Relaxed structures from a DFT study of interstitial H in amorphous Ga-Zn oxide (Ga:Zn = 1:1)

They can include metastable forms and reference structures, such as a clean host or a free molecule. Learned potentials proposed many of the starting structures, and made any amorphous part.

A periodic cell (Ga36HO90Zn36, charge -1), relaxed in r2SCAN:
163
Lattice="12.65 0 0 0 12.65 0 0 0 12.65" pbc="T T T"
O 7.919 7.136 0.029
O 7.184 10.007 0.114
O 5.464 3.484 0.154
Zn 10.643 0.172 0.37
O 10.109 9.175 0.377
O 5.619 0.475 0.45
Ga 6.577 8.303 0.555
Ga 9.298 3.18 0.742
O 11.232 6.521 0.683
Ga 3.914 12.351 0.71
Zn 7.052 11.852 0.884
O 10.729 1.999 0.97
Ga 3.988 4.271 0.964
Zn 9.556 7.372 1.05
O 4.267 10.542 0.975
Ga 6.207 2.114 1.108
Zn 2.507 9.5 1.13
O 2.643 2.987 1.154
Zn 11.641 9.844 1.226
O 0.84 10.606 1.172
O 1.256 5.915 1.27
O 7.968 2.147 1.611
O 9.661 4.554 1.891
Ga 12.164 5.574 1.952
O 11.238 11.811 1.963
O 4.097 5.678 2.11
O 0.582 1.124 2.339
O 3.375 0.326 2.371
O 6.252 8.317 2.369
Ga 0.411 11.93 2.4
Ga 2.328 1.813 2.547
Ga 11.692 2.266 2.471
Ga 2.446 6.446 2.533
O 12.527 3.876 2.626
O 2.424 8.293 2.632
O 5.397 2.426 2.754
O 6.492 11.879 2.843
Zn 5.604 6.586 3.009
O 9.163 7.22 3.004
Zn 5.215 10.147 3.012
O 11.613 9.235 3.089
Zn 5.113 0.54 3.338
O 6.887 5.128 3.261
Ga 8.761 5.32 3.262
Zn 8.516 1.867 3.485
Zn 10.3 11.263 3.476
O 11.994 6.507 3.564
Zn 0.833 9.132 3.674
Ga 10.736 7.815 3.858
Zn 7.722 8.517 3.909
O 10.567 2.147 3.963
Ga 6.137 3.606 4.027
O 0.913 11.101 3.954
O 8.955 0.086 4.125
O 2.225 2.513 4.228
Zn 1.022 3.995 4.218
O 2.079 5.663 4.164
O 8.999 10.084 4.228
O 3.719 10.395 4.248
Ga 7.585 11.401 4.374
Zn 3.367 8.581 4.624
O 6.419 9.874 4.609
O 4.678 7.077 4.737
O 7.403 2.644 4.918
O 9.411 4.806 4.879
O 4.624 3.9 5.01
O 4.363 0.781 5.125
Zn 0.504 6.505 5.221
Zn 10.933 3.712 5.3
O 1.54 8.254 5.287
O 11.16 11.827 5.3
Ga 10.314 0.866 5.431
Ga 3.595 2.432 5.438
Zn 3.611 5.515 5.364
O 7.615 7.372 5.433
Zn 3.164 11.758 5.461
O 10.695 8.285 5.648
Ga 0.303 11.546 5.641
O 12.603 4.587 5.695
Zn 10.08 10.083 5.972
Ga 5.971 7.069 6.128
O 7.1 11.937 6.128
O 1.573 0.094 6.172
Zn 8.382 5.739 6.234
O 11.466 1.994 6.488
Zn 5.981 10.028 6.475
Zn 5.521 0.289 6.593
O 9.08 1.152 6.853
Zn 7.673 2.64 6.87
O 6.53 5.489 6.951
O 4.497 11.276 7.05
O 0.351 10.387 7.084
Ga 0.721 1.643 7.183
O 3.257 5.718 7.233
O 12.627 6.863 7.236
Zn 1.044 8.551 7.16
O 3.627 2.664 7.312
Ga 10.853 7.373 7.277
O 5.155 8.254 7.297
H 4.596 2.467 7.549
O 9.819 5.917 7.457
Ga 8.329 12.221 7.48
Zn 0.175 4.853 7.581
O 9.511 10.859 7.589
O 6.058 1.792 7.66
O 7.094 9.822 8.11
Zn 10.344 2.158 8.227
Zn 3.528 7.369 8.218
Ga 3.175 4.228 8.327
O 8.636 3.372 8.584
O 10.372 8.553 8.58
Ga 0.883 11.307 8.6
O 0.121 0.346 8.664
O 2.195 8.64 8.684
O 11.534 3.832 8.837
Zn 6.08 5.427 8.77
Ga 8.78 9.499 8.814
Ga 4.237 11.137 8.858
O 1.502 4.42 8.979
Zn 9.938 4.933 9.062
Ga 6.044 8.589 9.085
O 2.547 11.75 9.217
O 7.756 12.629 9.182
Ga 6.289 1.052 9.354
O 4.666 4.263 9.374
O 5.043 6.992 9.574
O 4.928 12.612 9.771
O 10.355 1.142 9.885
O 7.715 8.132 9.88
O 4.855 9.775 9.908
Ga 0.213 3.74 10.119
Zn 11.302 9.371 10.093
O 0.357 10.288 10.052
Zn 3.152 0.602 10.269
Ga 12.067 0.766 10.347
Ga 7.939 3.487 10.335
O 7.242 5.224 10.325
Ga 1.48 8.619 10.436
O 9.503 10.37 10.395
Zn 9.174 12.444 10.479
O 6.436 2.416 10.565
O 9.964 6.171 10.604
O 3.297 2.388 10.828
Ga 8.211 6.679 10.896
O 2.45 7.085 10.944
O 12.39 7.955 10.928
O 0.44 2.172 11.007
Ga 4.798 3.39 10.99
Ga 4.219 6.713 11.206
O 0.037 4.998 11.432
Ga 11.545 6.444 11.512
O 9.127 3.394 11.644
Zn 4.31 9.714 11.742
O 2.334 9.663 11.797
Zn 1.076 11.258 11.844
O 12.029 12.264 11.765
O 3.696 5.039 11.917
Zn 1.712 5.71 12.042
O 2.522 0.072 12.2
Zn 1.956 2.064 12.201
Ga 8.916 10.215 12.155
O 5.005 7.936 12.333
O 8.856 12.087 12.486

A periodic cell (Ga36HO90Zn36, charge -1), relaxed in HSE06:
163
Lattice="12.65 0 0 0 12.65 0 0 0 12.65" pbc="T T T"
O 7.92 7.143 0.02
O 5.45 3.473 0.15
O 7.198 10.004 0.125
Zn 10.652 0.175 0.37
O 10.114 9.173 0.375
O 5.623 0.476 0.461
Ga 6.582 8.305 0.555
Ga 9.291 3.176 0.745
O 11.228 6.497 0.677
Ga 3.918 12.355 0.708
Zn 7.052 11.848 0.883
O 10.723 2 0.981
Ga 3.983 4.27 0.957
Zn 9.56 7.367 1.046
O 4.261 10.551 0.961
Ga 6.208 2.117 1.108
Zn 2.506 9.517 1.136
O 2.64 2.986 1.152
Zn 11.633 9.845 1.249
O 0.839 10.616 1.179
O 1.26 5.918 1.273
O 7.964 2.142 1.61
O 9.628 4.552 1.888
Ga 12.176 5.581 1.952
O 11.236 11.806 1.967
O 4.092 5.675 2.102
O 0.577 1.123 2.345
O 3.377 0.34 2.36
O 6.256 8.311 2.366
Ga 0.403 11.931 2.405
Ga 2.321 1.815 2.541
Ga 11.691 2.271 2.473
Ga 2.449 6.447 2.533
O 12.52 3.88 2.623
O 2.42 8.289 2.627
O 5.411 2.429 2.754
O 6.49 11.877 2.852
Zn 5.601 6.581 3.009
O 9.171 7.219 3.002
Zn 5.226 10.147 3.028
O 11.62 9.222 3.094
Zn 5.109 0.549 3.332
O 6.883 5.126 3.27
Ga 8.754 5.323 3.264
Zn 8.519 1.872 3.487
Zn 10.289 11.306 3.49
O 11.996 6.509 3.56
Zn 0.837 9.137 3.677
Ga 10.738 7.811 3.859
Zn 7.729 8.525 3.91
O 10.57 2.14 3.96
Ga 6.135 3.605 4.032
O 0.893 11.106 3.958
O 8.948 0.094 4.138
O 2.231 2.519 4.216
Zn 1.024 4.001 4.213
O 2.084 5.667 4.161
O 8.999 10.099 4.222
O 3.722 10.382 4.248
Ga 7.583 11.404 4.38
Zn 3.358 8.571 4.623
O 6.428 9.878 4.619
O 4.677 7.073 4.742
O 7.405 2.652 4.917
O 9.406 4.811 4.876
O 4.617 3.888 5.002
O 4.365 0.782 5.123
Zn 0.504 6.505 5.218
Zn 10.928 3.716 5.302
O 1.536 8.255 5.289
O 11.162 11.845 5.308
Ga 10.313 0.878 5.444
Ga 3.587 2.424 5.436
Zn 3.615 5.508 5.363
O 7.602 7.372 5.421
Zn 3.173 11.751 5.462
O 10.682 8.281 5.645
Ga 0.302 11.556 5.647
O 12.603 4.59 5.686
Zn 10.079 10.086 5.964
Ga 5.968 7.068 6.129
O 7.101 11.936 6.132
O 1.585 0.08 6.166
Zn 8.381 5.754 6.229
O 11.435 2.016 6.488
Zn 5.989 10.027 6.486
Zn 5.519 0.284 6.588
O 9.073 1.136 6.86
Zn 7.67 2.611 6.873
O 6.53 5.502 6.957
O 0.352 10.398 7.087
O 4.503 11.272 7.054
Ga 0.753 1.679 7.178
O 3.264 5.712 7.233
O 12.614 6.866 7.226
Zn 1.03 8.556 7.16
O 3.646 2.668 7.306
Ga 10.846 7.375 7.271
O 5.165 8.249 7.302
H 4.607 2.469 7.54
O 9.806 5.931 7.461
Ga 8.326 12.21 7.486
Zn 0.176 4.851 7.574
O 9.498 10.847 7.585
O 6.057 1.777 7.665
O 7.098 9.816 8.12
Zn 10.346 2.157 8.234
Zn 3.535 7.364 8.224
Ga 3.176 4.223 8.32
O 8.638 3.366 8.592
O 10.369 8.554 8.573
Ga 0.882 11.314 8.604
O 0.136 0.35 8.674
O 2.18 8.612 8.685
O 11.538 3.846 8.84
Zn 6.073 5.427 8.776
Ga 8.78 9.493 8.819
Ga 4.239 11.134 8.857
O 1.508 4.421 8.974
Zn 9.934 4.933 9.054
Ga 6.045 8.589 9.089
O 2.551 11.74 9.212
O 7.755 12.625 9.183
Ga 6.29 1.045 9.356
O 4.656 4.267 9.379
O 5.044 6.995 9.583
O 4.933 12.605 9.765
O 10.364 1.127 9.883
O 7.713 8.122 9.875
O 4.855 9.774 9.902
O 0.356 10.284 10.046
Ga 0.218 3.75 10.111
Zn 11.306 9.361 10.083
Zn 3.163 0.59 10.273
Ga 12.076 0.774 10.344
Ga 7.935 3.484 10.335
O 7.254 5.222 10.317
Ga 1.476 8.616 10.435
O 9.499 10.358 10.398
Zn 9.178 12.433 10.474
O 6.43 2.419 10.552
O 9.963 6.166 10.608
O 3.302 2.381 10.822
Ga 8.213 6.677 10.893
O 12.389 7.948 10.926
O 0.437 2.187 11.002
Ga 4.795 3.385 10.985
O 2.459 7.098 10.96
Ga 4.221 6.716 11.211
O 0.048 5.009 11.417
Ga 11.544 6.439 11.509
O 9.106 3.376 11.651
Zn 4.295 9.702 11.735
O 2.324 9.659 11.798
Zn 1.078 11.258 11.848
O 12.042 12.279 11.764
O 3.701 5.045 11.918
Zn 1.714 5.721 12.043
O 2.533 0.075 12.196
Zn 1.96 2.064 12.19
Ga 8.923 10.213 12.159
O 5.016 7.937 12.329
O 8.867 12.079 12.483

A periodic cell (Ga36HO90Zn36, charge -1), relaxed in r2SCAN:
163
Lattice="12.65 0 0 0 12.65 0 0 0 12.65" pbc="T T T"
O 5.424 3.395 0.13
O 7.907 7.143 0.071
O 8.965 12.06 0.059
O 7.221 9.999 0.16
O 10.198 9.209 0.342
Zn 10.744 0.146 0.474
O 5.681 0.476 0.47
Ga 6.556 8.315 0.578
O 11.236 6.582 0.704
Ga 9.327 3.165 0.81
Ga 3.996 12.314 0.778
Ga 3.971 4.198 0.936
Zn 9.573 7.478 1.03
O 4.271 10.484 0.961
Zn 7.138 11.869 0.977
O 10.772 1.995 1.073
Ga 6.241 2.12 1.176
O 2.625 2.924 1.191
Zn 2.547 9.431 1.173
O 1.155 5.797 1.328
Zn 11.678 9.872 1.302
O 0.936 10.586 1.256
O 7.961 2.335 1.766
O 9.762 4.618 1.884
Ga 12.035 5.523 1.99
O 4.042 5.625 2.068
O 11.382 11.789 2.051
O 3.395 0.262 2.423
O 6.199 8.283 2.388
O 0.663 1.113 2.463
Ga 2.391 6.344 2.542
Ga 0.542 11.906 2.489
Ga 11.763 2.197 2.566
Ga 2.437 1.802 2.657
O 2.442 8.192 2.655
O 5.393 2.387 2.813
O 6.316 11.751 2.793
O 12.421 3.88 2.889
Zn 5.521 6.555 2.991
O 9.115 7.295 2.966
O 11.749 9.061 3.05
Zn 5.201 10.052 3.025
Ga 8.657 5.402 3.126
O 6.821 5.105 3.191
Zn 5.124 0.511 3.431
O 8.777 0.03 3.562
Zn 10.299 11.524 3.557
Zn 8.586 1.888 3.737
O 11.776 6.335 3.687
Zn 0.908 9.086 3.697
Ga 10.699 7.836 3.883
Zn 7.742 8.506 3.934
O 0.988 11.04 4.04
O 10.671 2.166 4.107
Ga 6.143 3.584 4.069
O 2.046 5.612 4.193
O 9.098 10.113 4.212
Ga 7.586 11.395 4.204
O 3.739 10.277 4.285
O 2.393 2.426 4.358
Zn 1.157 3.837 4.438
Zn 11.059 4.32 4.628
O 6.487 9.844 4.618
O 9.283 4.862 4.738
Zn 3.375 8.485 4.682
O 4.686 7.014 4.778
O 4.61 3.92 5.013
O 7.397 2.682 5.06
O 4.483 0.704 5.236
Zn 0.517 6.487 5.258
O 1.536 8.205 5.348
O 11.298 12.019 5.314
Zn 3.58 5.482 5.399
O 7.624 7.359 5.467
Zn 3.422 11.668 5.535
Ga 11.021 1.193 5.67
Ga 3.825 2.386 5.7
O 12.603 4.612 5.717
O 10.662 8.335 5.666
Ga 0.389 11.48 5.706
O 7.257 12.069 5.905
Zn 9.974 10.114 5.986
Zn 8.38 5.697 6.221
Ga 5.985 7.033 6.161
O 1.799 12.511 6.333
O 12.401 1.989 6.492
Zn 6.179 10.082 6.471
Zn 5.721 0.365 6.823
O 9.589 1.36 6.807
O 6.553 5.465 7.015
O 5.361 2.371 7.118
Zn 7.416 2.711 7.059
O 4.71 11.277 7.089
O 2.649 2.567 7.204
Zn 0.995 8.504 7.218
O 0.349 10.374 7.178
Ga 8.528 12.512 7.174
Ga 1.216 1.348 7.293
O 3.147 5.661 7.257
O 12.541 6.864 7.284
Ga 10.787 7.434 7.298
O 5.174 8.201 7.343
O 9.839 5.904 7.428
Zn 12.535 4.828 7.605
O 9.457 11.005 7.568
H 5.077 2.654 8.005
O 7.262 0.844 8.092
Zn 3.508 7.313 8.231
O 7.053 9.887 8.19
Ga 2.937 4.135 8.287
Zn 10.133 2.224 8.526
O 10.312 8.662 8.556
O 8.506 3.429 8.678
O 2.168 8.578 8.725
Ga 1.072 11.235 8.662
O 0.518 0.406 8.818
Zn 5.951 5.336 8.801
Ga 8.75 9.643 8.845
O 11.341 3.78 8.921
O 1.26 4.303 8.938
Ga 4.455 11.095 8.885
Zn 9.781 4.996 9.082
Ga 6.042 8.511 9.088
O 4.517 4.073 9.223
O 2.742 11.634 9.258
O 4.972 6.906 9.6
O 5.115 12.588 9.76
O 10.418 0.88 9.857
O 7.695 8.101 9.863
Ga 6.807 0.603 9.963
O 4.897 9.691 9.956
Zn 11.282 9.448 10.096
O 0.379 10.309 10.09
Ga 0.049 3.721 10.194
Zn 3.343 0.476 10.366
Ga 12.138 0.697 10.397
O 6.327 2.402 10.442
O 7.121 5.218 10.408
O 9.484 10.428 10.427
Ga 7.809 3.484 10.455
Ga 1.448 8.571 10.472
O 9.883 6.161 10.65
Zn 8.945 12.602 10.684
O 3.203 2.3 10.803
Ga 4.717 3.284 10.928
Ga 8.124 6.681 10.935
O 12.327 7.955 10.858
O 2.387 7.025 11.016
O 0.331 2.189 11.122
Ga 4.168 6.664 11.248
O 12.595 5.016 11.46
Ga 11.482 6.484 11.526
O 9.072 3.253 11.691
O 2.316 9.587 11.832
Zn 4.29 9.668 11.756
O 3.653 4.949 11.876
Zn 1.145 11.219 11.931
O 12.136 12.259 11.859
Zn 1.644 5.652 12.102
O 2.605 0.021 12.241
Zn 1.928 1.977 12.228
Ga 8.948 10.245 12.198
O 4.994 7.88 12.352

A periodic cell (Ga36HO90Zn36, charge -1), relaxed in HSE06:
163
Lattice="12.65 0 0 0 12.65 0 0 0 12.65" pbc="T T T"
O 5.412 3.389 0.129
O 7.905 7.147 0.06
O 8.973 12.048 0.052
O 7.229 9.992 0.16
O 10.194 9.202 0.35
Zn 10.748 0.141 0.485
O 5.679 0.479 0.478
Ga 6.559 8.314 0.577
O 11.228 6.55 0.696
Ga 9.317 3.161 0.813
Ga 3.997 12.316 0.776
Ga 3.967 4.199 0.929
Zn 9.573 7.464 1.026
O 4.267 10.492 0.952
Zn 7.129 11.861 0.962
O 10.759 1.991 1.087
Ga 6.236 2.124 1.175
O 2.623 2.927 1.19
Zn 2.544 9.452 1.179
O 1.17 5.817 1.327
Zn 11.662 9.867 1.329
O 0.928 10.593 1.263
O 7.954 2.322 1.758
O 9.725 4.61 1.886
Ga 12.063 5.538 1.984
O 4.041 5.625 2.058
O 11.371 11.779 2.067
O 3.397 0.275 2.413
O 6.203 8.279 2.383
O 0.655 1.109 2.464
Ga 2.404 6.359 2.54
Ga 0.528 11.904 2.497
Ga 2.428 1.799 2.649
Ga 11.763 2.204 2.563
O 2.443 8.2 2.654
O 5.403 2.391 2.814
O 6.324 11.756 2.795
O 12.426 3.885 2.856
Zn 5.519 6.553 2.993
O 9.12 7.291 2.965
Zn 5.209 10.061 3.039
Ga 8.648 5.402 3.131
O 11.752 9.036 3.058
O 6.816 5.105 3.205
Zn 5.122 0.518 3.422
O 8.777 0.043 3.588
Zn 10.303 11.554 3.593
Zn 8.585 1.899 3.731
O 11.784 6.327 3.68
Zn 0.909 9.091 3.703
Ga 10.698 7.817 3.882
Zn 7.741 8.511 3.929
O 0.974 11.042 4.044
O 10.694 2.182 4.116
Ga 6.138 3.584 4.076
O 2.057 5.625 4.186
O 9.095 10.125 4.212
Ga 7.587 11.403 4.205
O 2.386 2.434 4.343
O 3.742 10.276 4.297
Zn 1.163 3.861 4.394
Zn 11.059 4.329 4.609
O 6.494 9.854 4.619
O 9.289 4.888 4.739
Zn 3.367 8.485 4.687
O 4.685 7.016 4.782
O 4.603 3.909 5.013
O 7.404 2.699 5.056
O 4.479 0.707 5.229
Zn 0.521 6.48 5.262
O 11.32 12.059 5.313
Zn 3.589 5.48 5.401
O 1.532 8.203 5.351
O 7.611 7.375 5.466
Zn 3.424 11.674 5.543
Ga 11.026 1.216 5.685
Ga 3.811 2.379 5.691
O 12.608 4.599 5.7
O 10.64 8.308 5.662
Ga 0.39 11.494 5.71
O 7.254 12.066 5.906
Zn 9.923 10.068 5.993
Zn 8.375 5.721 6.218
Ga 5.98 7.042 6.164
O 1.79 12.535 6.318
Zn 6.182 10.095 6.474
O 12.364 1.994 6.582
Zn 5.717 0.367 6.818
O 9.58 1.355 6.805
O 6.546 5.482 7.014
O 5.359 2.367 7.113
Zn 7.422 2.688 7.059
O 4.713 11.283 7.096
O 2.65 2.561 7.199
Zn 0.983 8.506 7.218
O 0.371 10.389 7.179
Ga 8.526 12.508 7.169
Ga 1.213 1.35 7.306
O 3.153 5.655 7.259
O 12.531 6.857 7.271
Ga 10.783 7.422 7.297
O 5.171 8.2 7.349
O 9.818 5.914 7.441
Zn 12.539 4.807 7.589
O 9.44 10.996 7.56
H 5.078 2.659 7.993
O 7.26 0.835 8.088
Zn 3.51 7.308 8.241
O 7.059 9.87 8.188
Ga 2.942 4.127 8.278
Zn 10.148 2.223 8.521
O 10.312 8.667 8.537
O 8.511 3.416 8.686
O 2.149 8.555 8.729
Ga 1.076 11.232 8.675
O 0.543 0.403 8.838
Zn 5.947 5.334 8.802
O 11.344 3.793 8.924
O 1.266 4.285 8.924
Ga 8.747 9.634 8.853
Ga 4.461 11.092 8.887
Zn 9.776 4.989 9.081
Ga 6.042 8.508 9.086
O 4.517 4.061 9.218
O 2.751 11.627 9.249
O 4.974 6.904 9.607
O 5.125 12.572 9.772
O 10.436 0.88 9.853
O 7.693 8.091 9.856
Ga 6.809 0.604 9.958
O 4.9 9.687 9.95
Zn 11.283 9.435 10.085
O 0.378 10.304 10.091
Ga 0.055 3.728 10.184
Zn 3.355 0.465 10.368
Ga 12.148 0.706 10.401
O 6.329 2.401 10.446
O 7.135 5.212 10.397
O 9.481 10.406 10.43
Ga 7.811 3.478 10.456
Ga 1.444 8.568 10.476
O 9.882 6.163 10.649
Zn 8.963 12.601 10.683
O 3.213 2.292 10.802
Ga 4.719 3.277 10.923
Ga 8.125 6.677 10.931
O 12.326 7.948 10.861
O 2.4 7.038 11.028
O 0.334 2.203 11.114
Ga 4.173 6.666 11.251
O 12.61 5.027 11.441
Ga 11.482 6.476 11.52
O 9.06 3.254 11.7
O 2.308 9.586 11.834
Zn 4.279 9.656 11.75
O 3.66 4.954 11.874
Zn 1.144 11.221 11.94
O 12.145 12.275 11.863
Zn 1.65 5.66 12.098
O 2.614 0.021 12.238
Zn 1.935 1.976 12.219
Ga 8.953 10.238 12.2
O 5.002 7.88 12.349
